Relaxed crystal structures

Ag2HgSnTe2S2 (C2), relaxed in r2SCAN+rVV10:
{"group": "C2", "cell": {"a": 8.794, "b": 11.93, "c": 6.341, "beta": 136.99}, "sites": [["Ag", "2a", 0, 0, 0], ["Ag", "2b", 0, 0.6766, 0.5], ["Hg", "2b", 0, 0.2316, 0.5], ["Sn", "2a", 0, 0.4798, 0], ["Te", "4c", 0.281, 0.349, 0.0456], ["S", "4c", 0.7581, 0.5964, 0.5347]]}
